Relaxed structures from a DFT study of CH3CH2C adsorbed on Ru/Si-terminated CsCl-type RuSi(110)

They can include metastable forms and reference structures, such as a clean host or a free molecule. Learned potentials proposed many of the starting structures, and made any amorphous part.

A slab (C3H5Ru32Si32), relaxed in rev-vdW-DF2 with the first 32 atoms held:
72
Lattice="10.1525 0 0 -3.3842 9.5719 0 0 0 25" pbc="T T F"
Ru 0.846 1.196 6
Si 3.384 1.196 6
Ru 5.922 1.196 6
Si 8.46 1.196 6
Si 0 3.59 6
Ru 2.538 3.59 6
Si 5.076 3.59 6
Ru 7.614 3.59 6
Ru -0.846 5.982 6
Si 1.692 5.982 6
Ru 4.23 5.982 6
Si 6.768 5.982 6
Si -1.692 8.375 6
Ru 0.846 8.375 6
Si 3.384 8.375 6
Ru 5.922 8.375 6
Si 0 0 8.072
Ru 2.538 0 8.072
Si 5.076 0 8.072
Ru 7.614 0 8.072
Ru -0.846 2.393 8.072
Si 1.692 2.393 8.072
Ru 4.23 2.393 8.072
Si 6.768 2.393 8.072
Si -1.692 4.786 8.072
Ru 0.846 4.786 8.072
Si 3.384 4.786 8.072
Ru 5.922 4.786 8.072
Ru -2.538 7.179 8.072
Si 0 7.179 8.072
Ru 2.538 7.179 8.072
Si 5.076 7.179 8.072
Ru 0.853 1.202 10.09
Si 3.379 1.188 10.143
Ru 5.938 1.196 10.091
Ru 2.558 3.597 10.15
Ru 7.62 3.575 10.091
Ru -0.862 5.994 10.073
Si 6.776 5.99 10.143
Ru 0.831 8.387 10.074
Ru 5.919 8.366 10.09
Si 8.478 1.183 10.187
Si -0.01 3.588 10.169
Si 5.085 3.583 10.182
Si 1.66 6.004 10.165
Ru 4.229 5.96 10.15
Si -1.693 8.376 10.193
Si 3.381 8.385 10.169
Ru 2.564 0.034 12.119
Ru -0.809 2.384 12.131
Ru 0.759 4.805 12.108
Ru 7.591 7.143 12.12
Ru 2.489 7.251 12.109
Ru 4.251 9.538 12.131
Ru 4.329 2.342 12.164
Si 6.866 2.323 12.215
Ru 5.999 4.707 12.164
Si -0.028 7.198 12.232
Si -3.368 9.56 12.242
Si 1.728 2.429 12.265
Si 3.15 4.949 12.311
Si 5.057 7.133 12.255
Si 5.094 0.027 12.365
Si 8.436 4.758 12.366
C 4.398 4.07 13.345
C 4.484 3.95 14.841
H 5.335 3.295 15.105
H 3.573 3.433 15.198
H 5.541 5.814 15.268
H 3.767 5.952 15.341
C 4.62 5.295 15.57
H 4.651 5.135 16.658

A slab (C3H5Ru32Si32), relaxed in rev-vdW-DF2 with the first 32 atoms held:
72
Lattice="10.1525 0 0 -3.3842 9.5719 0 0 0 25" pbc="T T F"
Ru 0.846 1.196 6
Si 3.384 1.196 6
Ru 5.922 1.196 6
Si 8.46 1.196 6
Si 0 3.59 6
Ru 2.538 3.59 6
Si 5.076 3.59 6
Ru 7.614 3.59 6
Ru -0.846 5.982 6
Si 1.692 5.982 6
Ru 4.23 5.982 6
Si 6.768 5.982 6
Si -1.692 8.375 6
Ru 0.846 8.375 6
Si 3.384 8.375 6
Ru 5.922 8.375 6
Si 0 0 8.072
Ru 2.538 0 8.072
Si 5.076 0 8.072
Ru 7.614 0 8.072
Ru -0.846 2.393 8.072
Si 1.692 2.393 8.072
Ru 4.23 2.393 8.072
Si 6.768 2.393 8.072
Si -1.692 4.786 8.072
Ru 0.846 4.786 8.072
Si 3.384 4.786 8.072
Ru 5.922 4.786 8.072
Ru -2.538 7.179 8.072
Si 0 7.179 8.072
Ru 2.538 7.179 8.072
Si 5.076 7.179 8.072
Ru 0.867 1.204 10.15
Ru 5.928 1.182 10.091
Si 5.084 3.597 10.142
Ru 7.598 3.601 10.073
Ru -0.862 5.994 10.074
Ru 4.227 5.973 10.09
Si -1.697 8.367 10.143
Ru 0.862 8.375 10.091
Ru 5.93 8.381 10.09
Si 3.393 1.19 10.182
Si 8.45 1.195 10.169
Si -0.032 3.611 10.165
Ru 2.537 3.567 10.15
Si 1.689 5.992 10.169
Si 6.768 5.983 10.193
Si 3.402 8.363 10.187
Ru 9.22 2.412 12.108
Ru 5.899 4.75 12.119
Ru 0.797 4.858 12.109
Ru 2.559 7.145 12.131
Ru -2.513 7.213 12.119
Ru 4.267 9.563 12.131
Ru 4.308 2.314 12.165
Si 8.433 4.805 12.232
Si 5.093 7.167 12.242
Ru -0.747 9.521 12.164
Si 1.79 9.503 12.215
Si 0.037 0.035 12.265
Si 1.457 2.556 12.311
Si 3.365 4.74 12.255
Si 6.745 2.366 12.367
Si 0.017 7.206 12.365
C 2.706 1.676 13.345
C 2.793 1.555 14.841
H 3.63 0.882 15.103
H 1.872 1.059 15.202
H 3.895 3.394 15.263
H 2.125 3.575 15.34
C 2.962 2.898 15.569
H 2.99 2.738 16.656

A slab (C3H5Ru32Si32), relaxed in rev-vdW-DF2 with the first 32 atoms held:
72
Lattice="10.1525 0 0 -3.3842 9.5719 0 0 0 25" pbc="T T F"
Ru 0.846 1.196 6
Si 3.384 1.196 6
Ru 5.922 1.196 6
Si 8.46 1.196 6
Si 0 3.59 6
Ru 2.538 3.59 6
Si 5.076 3.59 6
Ru 7.614 3.59 6
Ru -0.846 5.982 6
Si 1.692 5.982 6
Ru 4.23 5.982 6
Si 6.768 5.982 6
Si -1.692 8.375 6
Ru 0.846 8.375 6
Si 3.384 8.375 6
Ru 5.922 8.375 6
Si 0 0 8.072
Ru 2.538 0 8.072
Si 5.076 0 8.072
Ru 7.614 0 8.072
Ru -0.846 2.393 8.072
Si 1.692 2.393 8.072
Ru 4.23 2.393 8.072
Si 6.768 2.393 8.072
Si -1.692 4.786 8.072
Ru 0.846 4.786 8.072
Si 3.384 4.786 8.072
Ru 5.922 4.786 8.072
Ru -2.538 7.179 8.072
Si 0 7.179 8.072
Ru 2.538 7.179 8.072
Si 5.076 7.179 8.072
Ru 0.844 1.194 10.082
Ru 5.922 1.196 10.096
Ru 2.539 3.588 10.094
Ru 7.616 3.588 10.094
Ru -0.846 5.983 10.095
Ru 4.23 5.982 10.086
Ru 0.844 8.376 10.095
Ru 5.921 8.374 10.096
Si 3.387 1.194 10.184
Si 8.462 1.19 10.181
Si -0.003 3.59 10.183
Si 5.081 3.588 10.185
Si 1.689 5.985 10.185
Si 6.769 5.989 10.18
Si -1.698 8.375 10.181
Si 3.39 8.377 10.181
Ru 2.521 0 12.123
Ru 7.612 0.004 12.129
Ru 4.228 2.394 12.121
Ru 9.311 2.376 12.123
Ru 0.841 4.785 12.119
Ru 5.927 4.802 12.121
Ru -2.534 7.178 12.128
Ru 2.551 7.187 12.122
Si 5.073 0.033 12.262
Si 1.647 2.335 12.285
Si 6.742 2.387 12.26
Si -1.662 4.793 12.261
Si 3.441 4.865 12.288
Si 0.001 7.153 12.255
Si 5.096 7.206 12.289
Si 6.75 9.545 12.29
C 2.558 3.594 13.373
C 2.569 3.579 14.893
H 3.605 3.407 15.234
H 0.996 5.056 15.199
H 2.637 5.737 15.22
H 1.98 2.717 15.254
C 2.033 4.866 15.523
H 2.049 4.799 16.62

A slab (C3H5Ru32Si32), relaxed in rev-vdW-DF2 with the first 32 atoms held:
72
Lattice="10.1525 0 0 -3.3842 9.5719 0 0 0 25" pbc="T T F"
Ru 0.846 1.196 6
Si 3.384 1.196 6
Ru 5.922 1.196 6
Si 8.46 1.196 6
Si 0 3.59 6
Ru 2.538 3.59 6
Si 5.076 3.59 6
Ru 7.614 3.59 6
Ru -0.846 5.982 6
Si 1.692 5.982 6
Ru 4.23 5.982 6
Si 6.768 5.982 6
Si -1.692 8.375 6
Ru 0.846 8.375 6
Si 3.384 8.375 6
Ru 5.922 8.375 6
Si 0 0 8.072
Ru 2.538 0 8.072
Si 5.076 0 8.072
Ru 7.614 0 8.072
Ru -0.846 2.393 8.072
Si 1.692 2.393 8.072
Ru 4.23 2.393 8.072
Si 6.768 2.393 8.072
Si -1.692 4.786 8.072
Ru 0.846 4.786 8.072
Si 3.384 4.786 8.072
Ru 5.922 4.786 8.072
Ru -2.538 7.179 8.072
Si 0 7.179 8.072
Ru 2.538 7.179 8.072
Si 5.076 7.179 8.072
Ru 0.844 1.186 10.09
Ru 5.907 1.208 10.073
Ru 2.546 3.594 10.089
Si 5.072 3.58 10.144
Ru 7.63 3.589 10.09
Ru -0.84 5.968 10.09
Ru 4.25 5.99 10.149
Si -1.685 8.383 10.144
Ru 0.831 8.387 10.073
Ru 5.921 8.353 10.149
Si 3.383 1.197 10.193
Si 8.459 1.206 10.169
Si 0.019 3.576 10.187
Si 1.682 5.981 10.169
Si 6.778 5.976 10.185
Si 3.353 8.398 10.166
Ru 7.567 0.074 12.108
Ru -0.826 2.359 12.13
Ru 4.256 2.428 12.12
Ru 0.885 4.777 12.13
Ru 2.451 7.199 12.108
Ru -0.869 9.536 12.12
Si 5.05 0.019 12.23
Si 1.708 2.381 12.24
Si -1.594 4.717 12.21
Ru 6.021 4.74 12.167
Ru -2.462 7.102 12.167
Si 3.423 4.825 12.267
Si 4.845 7.343 12.302
Si 6.746 9.522 12.266
Si 6.788 2.427 12.362
Si -0.026 7.147 12.363
C 6.083 6.468 13.355
C 6.119 6.442 14.861
H 7.211 4.58 15.185
H -1.912 6.033 15.186
H 5.148 6.048 15.218
H 6.168 7.489 15.219
C 7.259 5.636 15.489
H 7.196 5.68 16.585

A slab (C3H5Ru32Si32), relaxed in rev-vdW-DF2 with the first 32 atoms held:
72
Lattice="10.1525 0 0 -3.3842 9.5719 0 0 0 25" pbc="T T F"
Ru 0.846 1.196 6
Si 3.384 1.196 6
Ru 5.922 1.196 6
Si 8.46 1.196 6
Si 0 3.59 6
Ru 2.538 3.59 6
Si 5.076 3.59 6
Ru 7.614 3.59 6
Ru -0.846 5.982 6
Si 1.692 5.982 6
Ru 4.23 5.982 6
Si 6.768 5.982 6
Si -1.692 8.375 6
Ru 0.846 8.375 6
Si 3.384 8.375 6
Ru 5.922 8.375 6
Si 0 0 8.072
Ru 2.538 0 8.072
Si 5.076 0 8.072
Ru 7.614 0 8.072
Ru -0.846 2.393 8.072
Si 1.692 2.393 8.072
Ru 4.23 2.393 8.072
Si 6.768 2.393 8.072
Si -1.692 4.786 8.072
Ru 0.846 4.786 8.072
Si 3.384 4.786 8.072
Ru 5.922 4.786 8.072
Ru -2.538 7.179 8.072
Si 0 7.179 8.072
Ru 2.538 7.179 8.072
Si 5.076 7.179 8.072
Ru 0.845 1.196 10.084
Ru 5.924 1.196 10.095
Ru 2.539 3.589 10.094
Ru 7.615 3.59 10.095
Ru -0.846 5.982 10.095
Ru 4.231 5.984 10.084
Ru 0.846 8.375 10.094
Ru 5.922 8.376 10.096
Si 3.387 1.193 10.184
Si 8.461 1.19 10.182
Si -0.003 3.591 10.184
Si 5.08 3.588 10.184
Si 1.69 5.985 10.184
Si 6.767 5.989 10.181
Si -1.698 8.374 10.18
Si 3.391 8.377 10.181
Ru 7.612 0.002 12.13
Ru 4.229 2.394 12.121
Ru 9.306 2.378 12.123
Ru 0.842 4.79 12.117
Ru 5.919 4.803 12.122
Ru -2.535 7.176 12.128
Ru 2.553 7.184 12.123
Ru -0.863 9.569 12.121
Si 5.073 0.031 12.262
Si 1.64 2.325 12.288
Si 6.738 2.386 12.262
Si -1.669 4.793 12.257
Si 3.428 4.856 12.29
Si 0.002 7.154 12.257
Si 5.095 7.205 12.289
Si 6.75 9.546 12.29
C 2.568 3.564 13.376
C 2.607 3.536 14.895
H 2.604 2.484 15.233
H 0.479 3.865 15.24
H 3.566 3.965 15.238
H 1.454 5.351 15.259
C 1.446 4.289 15.551
H 1.515 4.23 16.648
